Relaxed crystal structures

Cu2Zr2O5 (Immm), relaxed in r2SCAN:
{"group": "Immm", "cell": {"a": 3.499, "b": 5.529, "c": 11.204}, "sites": [["Cu", "4g", 0, 0.2159, 0], ["Zr", "4i", 0, 0, 0.3116], ["O", "2c", 0.5, 0.5, 0], ["O", "8l", 0, 0.2595, 0.1693]]}

Cu2Zr2O5 (P-1), relaxed in r2SCAN:
{"group": "P-1", "cell": {"a": 5.321, "b": 5.291, "c": 8.582, "alpha": 98.84, "beta": 70.96, "gamma": 90.33}, "sites": [["Cu", "2i", 0.078, 0.7441, -0.001], ["Cu", "1d", 0.5, 0, 0], ["Cu", "1e", 0.5, 0.5, 0], ["Zr", "2i", 0.6195, 0.7152, 0.3751], ["Zr", "2i", 0.0303, 0.2197, 0.344], ["O", "2i", 0.9349, 0.8709, 0.2258], ["O", "2i", 0.7919, 0.3742, 0.2304], ["O", "2i", 0.3259, 0.2816, 0.1418], ["O", "2i", 0.2825, 0.9841, 0.452], ["O", "2i", 0.2538, 0.4881, 0.471]]}

Cu2Zr2O5 (P-1), relaxed in r2SCAN:
{"group": "P-1", "cell": {"a": 5.457, "b": 5.581, "c": 8.892, "alpha": 98.02, "beta": 75.72, "gamma": 76.65}, "sites": [["Cu", "1a", 0, 0, 0], ["Cu", "1d", 0.5, 0, 0], ["Cu", "1c", 0, 0.5, 0], ["Cu", "1e", 0.5, 0.5, 0], ["Zr", "2i", 0.148, 0.8481, 0.3048], ["Zr", "2i", 0.5403, 0.218, 0.3861], ["O", "2i", 0.8925, 0.1121, 0.223], ["O", "2i", 0.1784, 0.5534, 0.1425], ["O", "2i", 0.4246, 1.0186, 0.2152], ["O", "2i", 0.2264, 0.082, 0.521], ["O", "2i", 0.3672, 0.5895, 0.4099]]}

Cu2Zr6O13 (P-1), no spin, relaxed in r2SCAN:
{"group": "P-1", "cell": {"a": 5.272, "b": 5.482, "c": 18.893, "alpha": 98.44, "beta": 87.91, "gamma": 78.21}, "sites": [["Cu", "1a", 0, 0, 0], ["Cu", "1d", 0.5, 0, 0], ["Cu", "1c", 0, 0.5, 0], ["Cu", "1e", 0.5, 0.5, 0], ["Zr", "2i", 0.2165, 0.8456, 0.143], ["Zr", "2i", 0.6389, 0.2292, 0.1722], ["Zr", "2i", 0.6496, 0.7754, 0.2816], ["Zr", "2i", 0.054, 0.2402, 0.3099], ["Zr", "2i", 0.08, 0.7734, 0.4202], ["Zr", "2i", 0.4885, 0.2316, 0.4439], ["O", "2i", 0.9474, 0.1021, 0.0988], ["O", "2i", 0.2335, 0.5403, 0.069], ["O", "2i", 0.4838, 0.9975, 0.0971], ["O", "2i", 0.3827, 0.0826, 0.2343], ["O", "2i", 0.8874, 0.4314, 0.2325], ["O", "2i", 0.896, -0.0498, 0.2251], ["O", "2i", 0.4319, 0.5947, 0.2058], ["O", "2i", 0.3257, -0.0675, 0.3601], ["O", "2i", 0.8258, 0.5914, 0.3632], ["O", "2i", 0.8073, 0.0699, 0.3662], ["O", "2i", 0.3081, 0.4232, 0.366], ["O", "2i", 0.2412, 0.0642, 0.5009], ["O", "2i", 0.2616, 0.5832, 0.498]]}

Cu2Zr2O5 (P-1), relaxed in r2SCAN:
{"group": "P-1", "cell": {"a": 3.576, "b": 5.162, "c": 45.387, "alpha": 88.43, "beta": 89.42, "gamma": 90.19}, "sites": [["Cu", "1a", 0, 0, 0], ["Cu", "1e", 0.5, 0.5, 0], ["Cu", "2i", 0.495, 0.9905, 0.0447], ["Cu", "2i", -0.006, 0.4901, 0.0445], ["Cu", "2i", -0.0106, 0.9786, 0.0896], ["Cu", "2i", 0.4849, 0.4809, 0.089], ["Cu", "2i", 0.5011, 0.9814, 0.1343], ["Cu", "2i", -0.022, 0.4846, 0.1331], ["Cu", "2i", 0.4773, 0.3682, 0.1696], ["O", "2i", 0.247, 0.2446, 0.0224], ["O", "2i", 0.7432, 0.7349, 0.0669], ["O", "2i", 0.2292, 0.229, 0.1116], ["O", "2i", 0.7478, 0.7254, 0.157], ["Zr", "2i", 0.8007, 0.8479, 0.2017], ["O", "2i", 0.3009, 0.0829, 0.1957], ["O", "2i", 0.2781, 0.5936, 0.2028], ["Zr", "2i", 0.2857, 0.3455, 0.2387], ["O", "2i", 0.7875, 0.1264, 0.2382], ["O", "2i", 0.78, 0.6266, 0.2411], ["Zr", "2i", 0.7783, 0.8148, 0.2811], ["O", "2i", 0.2797, 0.0167, 0.2801], ["O", "2i", 0.2767, 0.5143, 0.2803], ["Zr", "2i", 0.2747, 0.3026, 0.3197], ["O", "2i", 0.7737, 0.0994, 0.3202], ["O", "2i", 0.7726, 0.6006, 0.3203], ["Zr", "2i", 0.7672, 0.7877, 0.3605], ["O", "2i", 0.2683, -0.0104, 0.3602], ["O", "2i", 0.2678, 0.4883, 0.3601], ["Zr", "2i", 0.264, 0.278, 0.3999], ["O", "2i", 0.7629, 0.0752, 0.4001], ["O", "2i", 0.7629, 0.5763, 0.4002], ["Zr", "2i", 0.7568, 0.7651, 0.4402], ["O", "2i", 0.2578, 0.9674, 0.4401], ["O", "2i", 0.2577, 0.4661, 0.4401], ["Zr", "2i", 0.2536, 0.2562, 0.4799], ["O", "2i", 0.7525, 0.0537, 0.48], ["O", "2i", 0.7526, 0.5549, 0.48]]}

Cu2Zr2O5 (P-1), relaxed in r2SCAN:
{"group": "P-1", "cell": {"a": 3.468, "b": 5.378, "c": 44.763, "alpha": 88.07, "beta": 88.15, "gamma": 90.1}, "sites": [["Cu", "1a", 0, 0, 0], ["Cu", "1c", 0, 0.5, 0], ["Cu", "2i", 0.4869, 0.2415, 0.0276], ["Cu", "2i", 0.4897, 0.7415, 0.0277], ["Cu", "2i", -0.0054, -0.0159, 0.0559], ["Cu", "2i", 0.959, 0.4816, 0.0559], ["Cu", "2i", 0.6953, 0.9911, 0.1123], ["Cu", "2i", 0.1992, 0.4911, 0.1125], ["Cu", "2i", 0.7068, 0.5116, 0.1602], ["O", "2i", 1.0018, 0.2289, 0.0887], ["O", "2i", -0.0845, 0.7285, 0.0881], ["O", "2i", 0.4673, 0.2431, 0.1385], ["O", "2i", 0.4171, 0.7491, 0.137], ["Zr", "2i", 0.3604, 0.9969, 0.1773], ["O", "2i", 0.8887, 0.2601, 0.1864], ["O", "2i", 0.8648, 0.7898, 0.1819], ["Zr", "2i", 0.8627, 0.3188, 0.2333], ["O", "2i", 0.3601, 0.0408, 0.225], ["O", "2i", 0.3648, 0.5243, 0.2278], ["Zr", "2i", 0.3498, 0.7922, 0.262], ["O", "2i", 0.8447, 0.0691, 0.2698], ["O", "2i", 0.8475, 0.5878, 0.2676], ["Zr", "2i", 0.8254, 0.1321, 0.3172], ["O", "2i", 0.3281, 0.3365, 0.3119], ["O", "2i", 0.3289, 0.8538, 0.3095], ["Zr", "2i", 0.314, 0.6055, 0.3463], ["O", "2i", 0.8106, 0.8839, 0.3539], ["O", "2i", 0.8113, 0.4009, 0.3516], ["Zr", "2i", 0.7906, -0.0525, 0.4013], ["O", "2i", 0.2932, 0.1519, 0.396], ["O", "2i", 0.294, 0.6688, 0.3937], ["Zr", "2i", 0.2791, 0.4208, 0.4304], ["O", "2i", 0.7765, 1.2164, 0.4357], ["O", "2i", 0.7758, 0.6995, 0.438], ["Zr", "2i", 1.2442, 0.2366, 0.5146], ["O", "2i", 0.2584, -0.0323, 0.4802], ["O", "2i", 0.2591, 0.4846, 0.4778]]}

Cu2Zr2O5 (P-1), relaxed in r2SCAN:
{"group": "P-1", "cell": {"a": 3.452, "b": 5.419, "c": 44.022, "alpha": 88.84, "beta": 88.15, "gamma": 90.04}, "sites": [["Cu", "2i", 0.5, 0.25, 0.0001], ["Cu", "2i", 0.9906, 0.9956, 0.0283], ["Cu", "2i", 0.9862, 0.495, 0.0283], ["Cu", "2i", 0.4779, 0.2411, 0.0573], ["Cu", "2i", 0.4752, 0.7403, 0.057], ["Cu", "2i", 0.7301, 0.9831, 0.1068], ["Cu", "2i", 0.1796, 0.4841, 0.107], ["Cu", "2i", 0.7023, 0.4954, 0.155], ["O", "2i", -0.0296, 0.2368, 0.0816], ["O", "2i", 0.9637, 0.737, 0.0807], ["O", "2i", 0.4557, 0.2271, 0.1328], ["O", "2i", 0.4369, 0.7363, 0.1306], ["Zr", "2i", 0.3667, 0.9836, 0.172], ["O", "2i", 0.8852, 0.2452, 0.1814], ["O", "2i", 0.8717, 0.776, 0.1766], ["Zr", "2i", 0.8633, 0.3063, 0.2292], ["O", "2i", 0.361, 0.0289, 0.2206], ["O", "2i", 0.3654, 0.5114, 0.2233], ["Zr", "2i", 0.3502, 0.7831, 0.258], ["O", "2i", 0.8452, 0.0595, 0.2661], ["O", "2i", 0.848, 0.5794, 0.2638], ["Zr", "2i", 0.8259, 0.1233, 0.3145], ["O", "2i", 0.3284, 0.3272, 0.3088], ["O", "2i", 0.3294, 0.8457, 0.3064], ["Zr", "2i", 0.3142, 0.6003, 0.3436], ["O", "2i", 0.8109, 0.8781, 0.3516], ["O", "2i", 0.8117, 0.3963, 0.3492], ["Zr", "2i", 0.7909, 0.9423, 0.3999], ["O", "2i", 0.2934, 0.1461, 0.3943], ["O", "2i", 0.2943, 0.6642, 0.3919], ["Zr", "2i", 0.2792, 0.4191, 0.4291], ["O", "2i", 0.7767, 0.2153, 0.4347], ["O", "2i", 0.7758, 0.6972, 0.4371], ["Zr", "2i", 0.2441, 0.2384, 0.5146], ["O", "2i", 0.2583, 0.9654, 0.4798], ["O", "2i", 0.2592, 0.4835, 0.4774]]}

Cu2Zr2O5 (P-1), relaxed in r2SCAN:
{"group": "P-1", "cell": {"a": 3.527, "b": 3.889, "c": 62.611, "alpha": 85.99, "beta": 90.31, "gamma": 89.82}, "sites": [["Cu", "1a", 0, 0, 0], ["Cu", "1e", 0.5, 0.5, 0], ["Cu", "2i", 0.5044, 0.9529, 0.0416], ["Cu", "2i", 0.0043, 0.4529, 0.0417], ["Cu", "2i", 0.0106, 0.9074, 0.0832], ["Cu", "2i", 0.511, 0.4074, 0.0835], ["Cu", "2i", 0.5046, 0.8286, 0.1242], ["Cu", "2i", -0.0151, 0.3484, 0.1247], ["Cu", "2i", 0.0545, 0.8753, 0.1541], ["O", "2i", 0.2522, 0.2265, 0.0208], ["O", "2i", 0.7566, 0.6796, 0.0625], ["O", "2i", 0.2616, 0.1313, 0.1041], ["O", "2i", 0.7168, 0.5451, 0.1467], ["O", "2i", 0.2268, 0.1967, 0.1718], ["Zr", "2i", 0.7233, 0.3098, 0.1854], ["O", "2i", 0.7232, 0.7924, 0.1989], ["O", "2i", 0.226, 1.2817, 0.2115], ["Zr", "2i", 0.2275, 0.7753, 0.2247], ["O", "2i", 0.729, 0.6382, 0.2403], ["O", "2i", 0.2291, 1.0173, 0.2545], ["Zr", "2i", 0.7309, 0.8766, 0.2702], ["O", "2i", 0.732, 0.3713, 0.2839], ["O", "2i", 0.2331, 0.8426, 0.2953], ["Zr", "2i", 0.2342, 0.3378, 0.309], ["O", "2i", 0.736, 0.1939, 0.3248], ["O", "2i", 0.2361, 0.5781, 0.3387], ["Zr", "2i", 0.7379, 0.4338, 0.3544], ["O", "2i", 0.739, 0.9289, 0.3682], ["O", "2i", 0.2401, 0.4, 0.3794], ["Zr", "2i", 0.2412, 0.8952, 0.3932], ["O", "2i", 0.743, 0.7506, 0.4089], ["O", "2i", 0.243, 0.1354, 0.4228], ["Zr", "2i", 0.7448, 0.9908, 0.4385], ["O", "2i", 0.746, 0.486, 0.4523], ["O", "2i", 0.247, 0.957, 0.4635], ["Zr", "2i", 0.2482, 0.4522, 0.4773], ["O", "2i", 0.75, 0.3075, 0.4931]]}

Cu2Zr2O5 (P-1), relaxed in r2SCAN:
{"group": "P-1", "cell": {"a": 4.02, "b": 4.031, "c": 60.421, "alpha": 89.99, "beta": 90.67, "gamma": 90.56}, "sites": [["Cu", "1a", 0, 0, 0], ["Cu", "1e", 0.5, 0.5, 0], ["Cu", "2i", 0.5077, 1.0011, 0.0383], ["Cu", "2i", 0.0074, 0.5015, 0.0383], ["Cu", "2i", 0.0142, 1.0045, 0.0766], ["Cu", "2i", 0.5157, 0.5057, 0.077], ["Cu", "2i", 0.5044, 0.9818, 0.1147], ["Cu", "2i", -0.0153, 0.506, 0.1138], ["Cu", "2i", 0.0627, 0.0583, 0.1436], ["O", "2i", 0.2532, 0.2504, 0.0193], ["O", "2i", 0.7619, 0.7524, 0.0574], ["O", "2i", 0.2633, 0.2573, 0.096], ["O", "2i", 0.7389, 0.7301, 0.1349], ["O", "2i", 0.1895, 0.4266, 0.1617], ["Zr", "2i", 0.6778, 0.508, 0.1688], ["O", "2i", 0.68, -0.003, 0.1781], ["O", "2i", 0.7021, 0.5018, 0.2042], ["Zr", "2i", 0.7016, 0.0024, 0.2132], ["O", "2i", 0.203, 0.001, 0.2218], ["O", "2i", 0.7077, 0.0022, 0.2489], ["Zr", "2i", 0.2092, 0.0016, 0.2575], ["O", "2i", 0.2107, 0.5017, 0.2659], ["O", "2i", 0.2154, 0.0017, 0.293], ["Zr", "2i", 0.2169, 0.5017, 0.3015], ["O", "2i", 0.7184, 0.5017, 0.31], ["O", "2i", 0.2232, 0.5014, 0.3371], ["Zr", "2i", 0.7247, 0.5014, 0.3457], ["O", "2i", 0.7262, 0.0014, 0.3541], ["O", "2i", 0.7302, 0.5013, 0.3812], ["Zr", "2i", 0.7317, 0.0013, 0.3897], ["O", "2i", 0.2332, 0.0014, 0.3982], ["O", "2i", 0.7379, 0.0005, 0.4253], ["Zr", "2i", 0.2394, 0.0005, 0.4339], ["O", "2i", 0.2409, 0.5005, 0.4423], ["O", "2i", 0.2446, 0.0005, 0.4694], ["Zr", "2i", 0.2461, 0.5005, 0.4779], ["O", "2i", 0.7476, 0.5005, 0.4865]]}

Cu2Zr2O5 (P-1), relaxed in r2SCAN:
{"group": "P-1", "cell": {"a": 5.662, "b": 8.75, "c": 6.113, "alpha": 71.69, "beta": 101.64, "gamma": 111.59}, "sites": [["Zr", "2i", 0.4245, 0.8011, 0.0315], ["Zr", "2i", 0.8013, 0.6125, -0.0137], ["Cu", "2i", 0.3236, 0.0836, 0.4865], ["Cu", "2i", 0.1225, 0.6941, 0.5117], ["O", "2i", 0.2993, 0.1792, 0.1766], ["O", "2i", 0.6396, 0.9818, 0.1998], ["O", "2i", 0.0997, 0.72, 0.2036], ["O", "2i", 0.4934, 0.5667, 0.1698], ["O", "2i", 0.8789, 0.3602, 0.1733]]}

Cu2Zr2O5 (P-1), no spin, relaxed in r2SCAN:
{"group": "P-1", "cell": {"a": 4.011, "b": 4.033, "c": 29.864, "alpha": 90.02, "beta": 91.38, "gamma": 91.03}, "sites": [["Cu", "1a", 0, 0, 0], ["Cu", "1e", 0.5, 0.5, 0], ["Cu", "2i", 0.4958, 0.9773, 0.0771], ["Cu", "2i", 0.9765, 0.5018, 0.0752], ["Cu", "2i", 0.0578, 0.0555, 0.1354], ["O", "2i", 0.2527, 0.2537, 0.0394], ["O", "2i", 0.733, 0.7244, 0.1177], ["O", "2i", 0.188, 0.4234, 0.172], ["Zr", "2i", 0.6784, 0.5052, 0.1865], ["O", "2i", 0.6799, 0.9941, 0.2054], ["O", "2i", 0.7102, 0.4994, 0.2582], ["Zr", "2i", 0.7104, 0.0001, 0.2764], ["O", "2i", 0.2135, -0.0009, 0.2939], ["O", "2i", 0.7231, -0.0005, 0.3487], ["Zr", "2i", 0.2262, -0.0007, 0.3662], ["O", "2i", 0.2294, 0.4994, 0.3833], ["O", "2i", 0.2388, -0.0003, 0.4381], ["Zr", "2i", 0.242, 0.4998, 0.4552], ["O", "2i", 0.7451, 0.4999, 0.4726]]}

Cu2Zr2O5 (P21/c), relaxed in r2SCAN:
{"group": "P2_1/c", "cell": {"a": 27.67, "b": 5.769, "c": 6.109, "beta": 93.6}, "sites": [["Cu", "4e", 0.0003, 0.2406, 0.2494], ["Cu", "4e", 0.0729, 0.0027, 0.4932], ["Cu", "4e", 0.0776, 0.0039, 0.0243], ["Cu", "4e", 0.1385, 0.6985, 0.2519], ["Zr", "4e", 0.1896, 0.1442, 0.3849], ["Zr", "4e", 0.2777, 0.6349, 0.6299], ["Zr", "4e", 0.3666, 0.1319, 0.8789], ["Zr", "4e", 0.4555, 0.631, 0.1265], ["O", "4e", 0.0413, 0.0086, 0.7562], ["O", "4e", 0.1189, 0.0019, 0.2777], ["O", "4e", 0.1644, 0.0807, 0.6925], ["O", "4e", 0.2236, 0.1094, 0.0775], ["O", "4e", 0.242, 0.6187, 0.9314], ["O", "4e", 0.3129, 0.6168, 0.3253], ["O", "4e", 0.3312, 0.1179, 0.1829], ["O", "4e", 0.4019, 0.1184, 0.5746], ["O", "4e", 0.4202, 0.6185, 0.4308], ["O", "4e", 0.4908, 0.6186, 0.8221]]}

Cu2Zr2O5 (P21), no spin, relaxed in r2SCAN:
{"group": "P2_1", "cell": {"a": 5.241, "b": 5.24, "c": 31.438, "beta": 95.92}, "sites": [["Cu", "2a", 0.0003, 0.5396, 0.0004], ["Cu", "2a", 0.5013, 0.5072, 0.0001], ["Cu", "2a", 0.2582, 0.7803, 0.0798], ["Cu", "2a", 0.3314, 0.2741, 0.0789], ["Cu", "2a", 0.8456, 0.2747, 0.0847], ["Cu", "2a", 0.7599, 0.7689, 0.0852], ["Cu", "2a", 0.0772, 0.0111, 0.1567], ["Cu", "2a", 0.6092, 0.04, 0.1501], ["Zr", "2a", 0.3596, 0.5251, 0.1752], ["Zr", "2a", 0.889, 0.4571, 0.2411], ["Zr", "2a", 0.3356, 0.962, 0.2551], ["Zr", "2a", 0.8529, 0.0451, 0.3257], ["Zr", "2a", 0.2974, 0.543, 0.3388], ["Zr", "2a", 0.8152, 0.4575, 0.4095], ["Zr", "2a", 0.26, 0.9578, 0.4229], ["Zr", "2a", 0.7779, 0.0442, 0.4933], ["O", "2a", 0.971, 0.7912, 0.0409], ["O", "2a", 0.5759, 0.2564, 0.0409], ["O", "2a", 0.1314, 0.3148, 0.1242], ["O", "2a", 0.517, 0.7302, 0.1241], ["O", "2a", 0.6885, 0.3223, 0.1827], ["O", "2a", 0.0931, 0.7613, 0.2006], ["O", "2a", 0.1933, 0.2694, 0.2154], ["O", "2a", 0.5728, 0.707, 0.2271], ["O", "2a", 0.6642, 0.1912, 0.2669], ["O", "2a", 0.0522, 0.7433, 0.2854], ["O", "2a", 0.1362, 0.2529, 0.2957], ["O", "2a", 0.5238, 0.8167, 0.3136], ["O", "2a", 0.628, 0.3196, 0.3501], ["O", "2a", 0.013, 0.7558, 0.3698], ["O", "2a", 0.0996, 0.2453, 0.3787], ["O", "2a", 0.4834, 0.6802, 0.3986], ["O", "2a", 0.5924, 0.1786, 0.4335], ["O", "2a", 0.9747, 0.7456, 0.4539], ["O", "2a", 0.0628, 0.2568, 0.4623], ["O", "2a", 0.4447, 0.8239, 0.4828]]}
